Relaxed crystal structures

LiEu2IrO6 (P21/c), relaxed in PBE:
{"group": "P2_1/c", "cell": {"a": 5.427, "b": 5.817, "c": 9.349, "beta": 124.83}, "sites": [["Li", "2a", 0, 0, 0], ["Eu", "4e", 0.2324, 0.0737, 0.7484], ["Ir", "2d", 0.5, 0, 0.5], ["O", "4e", 0.1532, 0.1808, 0.4525], ["O", "4e", 0.2703, 0.7121, 0.4446], ["O", "4e", 0.3554, 0.0343, 0.2545]]}

Li2MnO2 (P-3m1), relaxed in PBE:
{"group": "P-3m1", "cell": {"a": 3.178, "c": 5.336}, "sites": [["Mn", "1a", 0, 0, 0], ["O", "2d", "1/3", "2/3", 0.2476], ["Li", "2d", "1/3", "2/3", 0.6334]]}

Li2EuO2 (P-3m1), relaxed in PBE:
{"group": "P-3m1", "cell": {"a": 3.447, "c": 5.721}, "sites": [["Eu", "1a", 0, 0, 0], ["O", "2d", "1/3", "2/3", 0.2693], ["Li", "2d", "1/3", "2/3", 0.6105]]}

LiGdO2 (P21/c), relaxed in PBE:
{"group": "P2_1/c", "cell": {"a": 5.681, "b": 5.969, "c": 5.677, "beta": 102.75}, "sites": [["Gd", "4e", 0.2977, 0.0723, 0.1941], ["Li", "4e", 0.1657, 0.6372, 0.1785], ["O", "4e", 0.0716, 0.364, 0.2994], ["O", "4e", 0.4175, 0.7608, 0.4842]]}

LiGd2RuO6 (P21/c), relaxed in PBE:
{"group": "P2_1/c", "cell": {"a": 5.352, "b": 5.769, "c": 9.269, "beta": 124.5}, "sites": [["Li", "2a", 0, 0, 0], ["Gd", "4e", 0.2281, 0.0774, 0.7477], ["Ru", "2d", 0.5, 0, 0.5], ["O", "4e", 0.1459, 0.1806, 0.4475], ["O", "4e", 0.2656, 0.7086, 0.4391], ["O", "4e", 0.3688, 0.0403, 0.256]]}

LiGd2SbO6 (P21/c), relaxed in PBE:
{"group": "P2_1/c", "cell": {"a": 5.456, "b": 5.752, "c": 9.543, "beta": 123.3}, "sites": [["Li", "2a", 0, 0, 0], ["Gd", "4e", 0.2211, 0.0647, 0.746], ["Sb", "2d", 0.5, 0, 0.5], ["O", "4e", 0.148, 0.1884, 0.444], ["O", "4e", 0.2463, 0.7116, 0.4289], ["O", "4e", 0.3887, 0.0524, 0.2638]]}

LiGd2VO6 (P21/c), relaxed in PBE:
{"group": "P2_1/c", "cell": {"a": 5.307, "b": 5.685, "c": 9.169, "beta": 124.75}, "sites": [["Li", "2a", 0, 0, 0], ["Gd", "4e", 0.2316, 0.0744, 0.7481], ["V", "2d", 0.5, 0, 0.5], ["O", "4e", 0.1597, 0.1766, 0.4513], ["O", "4e", 0.2707, 0.715, 0.4433], ["O", "4e", 0.3639, 0.0349, 0.2611]]}

LiGd2TaO6 (P21/c), relaxed in PBE:
{"group": "P2_1/c", "cell": {"a": 5.44, "b": 5.722, "c": 9.55, "beta": 122.92}, "sites": [["Li", "2a", 0, 0, 0], ["Gd", "4e", 0.217, 0.0645, 0.7432], ["Ta", "2d", 0.5, 0, 0.5], ["O", "4e", 0.1503, 0.1895, 0.4444], ["O", "4e", 0.2423, 0.7145, 0.4244], ["O", "4e", 0.3966, 0.0559, 0.2673]]}

LiGd2FeO6 (P21/c), relaxed in PBE:
{"group": "P2_1/c", "cell": {"a": 5.269, "b": 5.627, "c": 9.124, "beta": 124.99}, "sites": [["Li", "2a", 0, 0, 0], ["Gd", "4e", 0.2323, 0.0741, 0.7489], ["Fe", "2d", 0.5, 0, 0.5], ["O", "4e", 0.1649, 0.1802, 0.4545], ["O", "4e", 0.2713, 0.7166, 0.4483], ["O", "4e", 0.3555, 0.0281, 0.2612]]}

LiGd2AuO6 (P21/c), relaxed in PBE:
{"group": "P2_1/c", "cell": {"a": 5.408, "b": 5.802, "c": 9.375, "beta": 124.48}, "sites": [["Li", "2a", 0, 0, 0], ["Gd", "4e", 0.2269, 0.0753, 0.7477], ["Au", "2d", 0.5, 0, 0.5], ["O", "4e", 0.1408, 0.1864, 0.4463], ["O", "4e", 0.2586, 0.7048, 0.4389], ["O", "4e", 0.369, 0.0443, 0.2533]]}

LiGd2AsO6 (P21/c), relaxed in PBE:
{"group": "P2_1/c", "cell": {"a": 5.334, "b": 5.618, "c": 9.231, "beta": 124.79}, "sites": [["Li", "2a", 0, 0, 0], ["Gd", "4e", 0.2326, 0.066, 0.7489], ["As", "2d", 0.5, 0, 0.5], ["O", "4e", 0.1702, 0.1808, 0.4541], ["O", "4e", 0.2684, 0.7202, 0.4464], ["O", "4e", 0.3615, 0.0317, 0.265]]}
